Relaxed structures from a DFT study of one Pd atom on free-standing monolayer 1T-ZrS2 with two S vacancies, one in each face and as close as they can be

They can include metastable forms and reference structures, such as a clean host or a free molecule. Learned potentials proposed many of the starting structures, and made any amorphous part.

A slab (PdS30Zr16), relaxed in r2SCAN+rVV10:
47
Lattice="14.7135 0 0 -7.3568 12.7423 0 0 0 17" pbc="T T F"
S -0.94 5.833 6.948
S 2.794 5.843 6.927
S 10.078 5.821 6.947
S -2.778 9.016 6.949
S -0.902 12.244 6.927
S 0.863 2.632 6.968
S 11.971 2.636 7.05
S 4.636 2.679 7.001
S 0.93 9.034 6.97
S -4.648 12.177 6.969
S 8.296 2.65 7.065
S 6.44 5.863 7.064
S 4.603 9.11 7.113
S 8.266 9.054 7.051
S 2.832 12.177 7.113
Zr 2.763 1.597 8.331
Zr 0.957 4.84 8.363
Zr 11.903 4.841 8.412
Zr 2.713 7.899 8.426
Zr 10.14 7.892 8.413
Zr -0.93 7.96 8.355
Zr 0.838 11.146 8.427
Zr -2.689 11.154 8.362
Zr 6.44 1.602 8.489
Zr 10.118 1.591 8.494
Zr 4.605 4.78 8.489
Zr 8.273 4.779 8.534
Zr 6.434 7.97 8.493
Zr -0.906 1.878 8.573
Zr -6.186 11.024 8.575
Zr 4.315 10.989 8.753
S 4.543 0.513 9.844
S 12.094 0.5 9.846
S 2.714 3.681 9.844
S 0.877 6.888 9.848
S -0.955 10.062 9.848
S 6.477 10.227 9.847
S 8.261 0.513 9.917
S 10.132 3.723 9.922
S -2.736 6.918 9.869
S 4.573 6.901 9.917
S 8.288 6.917 9.922
Pd 0.879 0.51 9.987
S 6.421 3.71 9.954
S -0.903 3.814 9.971
S -4.507 10.057 9.972
S 2.596 9.996 10.073

A slab (PdS30Zr16), relaxed in r2SCAN+rVV10:
47
Lattice="14.7135 0 0 -7.3568 12.7423 0 0 0 17" pbc="T T F"
S 4.703 2.718 6.928
S 0.83 2.738 7.003
S -4.573 12.096 7.004
S 11.88 2.686 7.095
S -0.971 5.85 7.088
S 10.065 5.814 7.116
S 2.801 5.861 7.06
S 8.264 8.95 7.096
S -2.779 8.98 7.088
S 0.925 9.031 7.073
S -0.883 12.242 7.06
S 8.293 2.672 7.152
S 6.458 5.85 7.152
S 4.639 9.105 7.192
S 2.845 12.211 7.192
Pd 0.526 0.306 7.33
Zr 2.905 1.68 8.165
Zr 0.902 4.788 8.488
Zr 2.722 7.911 8.503
Zr -0.922 7.966 8.498
Zr -2.761 11.134 8.488
Zr 0.853 11.148 8.503
Zr 6.463 1.6 8.572
Zr 10.051 1.615 8.624
Zr 13.568 1.845 8.593
Zr 4.615 4.801 8.572
Zr 8.275 4.78 8.649
Zr -2.812 4.877 8.599
Zr -4.542 7.872 8.6
Zr 6.422 7.902 8.625
Zr 8.38 10.832 8.595
Zr 4.448 11.066 8.763
S 4.459 0.583 9.843
S 2.732 3.574 9.842
S 8.24 0.512 10.027
S 12.023 0.548 10.017
S 6.396 3.695 10.044
S -0.876 3.81 10.046
S 0.93 6.901 9.959
S 4.561 6.884 10.027
S -4.497 10.082 10.047
S -0.917 10.101 9.959
S 6.484 10.142 10.018
S 10.119 3.72 10.071
S -2.702 6.937 10.065
S 8.278 6.907 10.072
S 2.7 10.056 10.068

A slab (PdS30Zr16), relaxed in r2SCAN+rVV10:
47
Lattice="14.7135 0 0 -7.3568 12.7423 0 0 0 17" pbc="T T F"
S 4.666 2.697 6.933
S -0.912 5.846 6.93
S 10.068 5.814 6.935
S -2.752 9.032 6.928
S 0.882 2.611 6.983
S 8.283 2.651 7.042
S 11.863 2.67 6.954
S 2.805 5.869 6.974
S 6.436 5.851 7.042
S 8.242 8.941 6.952
S 0.97 9.057 6.957
S -4.656 12.205 6.981
S -0.874 12.241 6.973
S 4.633 9.178 7.157
S 2.907 12.169 7.158
Zr 2.917 1.687 8.238
Zr -1.014 1.921 8.405
Zr -2.806 4.88 8.401
Zr 0.944 4.851 8.376
Zr -4.535 7.875 8.4
Zr -0.909 7.973 8.351
Zr 2.751 7.952 8.429
Zr -6.202 10.907 8.403
Zr -2.686 11.138 8.374
Zr 0.903 11.152 8.429
Zr 6.512 1.605 8.498
Zr 10.127 1.619 8.513
Zr 4.644 4.841 8.498
Zr 8.287 4.787 8.503
Zr 6.464 7.965 8.512
Zr 4.46 11.072 8.834
Pd 6.84 12.446 9.668
S 4.52 0.541 9.808
S 2.728 3.648 9.809
S 0.908 6.903 9.849
S -0.928 10.081 9.848
S 8.249 0.511 9.941
S 6.441 3.721 9.928
S -0.898 3.803 9.905
S 10.145 3.772 9.913
S -2.7 6.939 9.884
S 4.565 6.893 9.941
S 8.338 6.903 9.912
S -4.514 10.067 9.902
S 11.94 0.656 9.996
S 6.537 10.016 9.995
S 2.663 10.035 10.072

A slab (PdS30Zr16), relaxed in r2SCAN+rVV10:
47
Lattice="14.7135 0 0 -7.3568 12.7423 0 0 0 17" pbc="T T F"
S 4.654 2.689 6.786
S -2.693 9.003 6.787
S 8.257 9.019 6.789
S -4.422 12.151 6.755
S -0.781 12.248 6.825
S 8.357 2.716 6.907
S 10.088 5.838 6.872
S 6.411 5.866 6.902
S 0.959 9.088 6.916
S -0.851 5.811 7.047
S 2.648 5.864 7.009
S 4.61 9.226 7.04
S 11.994 2.72 7.104
S 2.952 12.26 7.127
S 0.55 0.874 8.233
Zr 3.116 1.488 8.226
Zr -6.162 10.978 8.213
Zr -2.614 11.112 8.224
Zr 6.564 1.619 8.318
Zr -4.538 7.941 8.282
Zr 2.802 8.006 8.322
Zr -0.943 8.075 8.334
Zr 4.631 4.798 8.355
Zr 8.292 4.828 8.385
Zr 6.47 7.959 8.364
Zr 0.922 11.202 8.365
Zr 10.004 1.685 8.511
Zr -2.854 5.001 8.479
Zr 0.887 5.117 8.697
Zr 4.428 11.074 8.757
Zr 13.291 2.097 9.018
S 2.65 3.539 9.617
S -4.506 10.151 9.748
S 4.661 0.492 9.762
S 6.418 3.721 9.797
S 4.622 6.885 9.802
S 8.328 6.955 9.789
S 6.617 10.005 9.841
S -0.868 10.129 9.805
Pd 6.716 12.311 9.793
S 8.235 0.54 9.901
S 10.059 3.826 9.931
S -2.75 7.089 9.882
S 0.961 7.126 9.967
S 2.687 10.041 10.017
S 11.83 0.574 10.245
S -0.946 4.125 10.202

A slab (S30Zr16), relaxed in r2SCAN+rVV10:
46
Lattice="14.7135 0 0 -7.3568 12.7423 0 0 0 17" pbc="T T F"
S 4.749 2.719 6.911
S 11.904 2.629 7.017
S -0.942 5.791 6.996
S 2.785 5.814 7.002
S 10.07 5.792 7.035
S -2.793 8.997 6.997
S 0.915 9.001 7.002
S 8.249 8.96 7.018
S -0.91 12.212 7.002
S 0.868 2.501 7.097
S 8.314 2.645 7.102
S 6.467 5.843 7.102
S -4.737 12.208 7.098
S 4.598 9.079 7.158
S 2.825 12.151 7.158
Zr 3.02 1.721 8.214
Zr 0.931 4.783 8.425
Zr -0.929 7.935 8.407
Zr -2.73 11.123 8.425
Zr 6.521 1.584 8.546
Zr 13.631 1.857 8.5
Zr 4.652 4.822 8.546
Zr 11.906 4.846 8.5
Zr 2.709 7.877 8.455
Zr 10.169 7.853 8.501
Zr 8.444 10.842 8.501
Zr 0.839 11.116 8.455
Zr 10.09 1.576 8.575
Zr 8.291 4.764 8.594
Zr 6.429 7.916 8.576
Zr 4.34 10.978 8.787
S 4.536 0.548 9.842
S 2.762 3.62 9.842
S 12.098 0.491 9.902
S 0.894 6.855 9.899
S -0.953 10.055 9.899
S 6.493 10.198 9.903
S 8.27 0.487 9.998
S -0.888 3.739 9.983
S 6.445 3.699 9.999
S 10.154 3.702 10.004
S -2.709 6.908 9.966
S 4.576 6.885 9.999
S 8.303 6.909 10.004
S -4.543 10.07 9.984
S 2.611 9.98 10.089
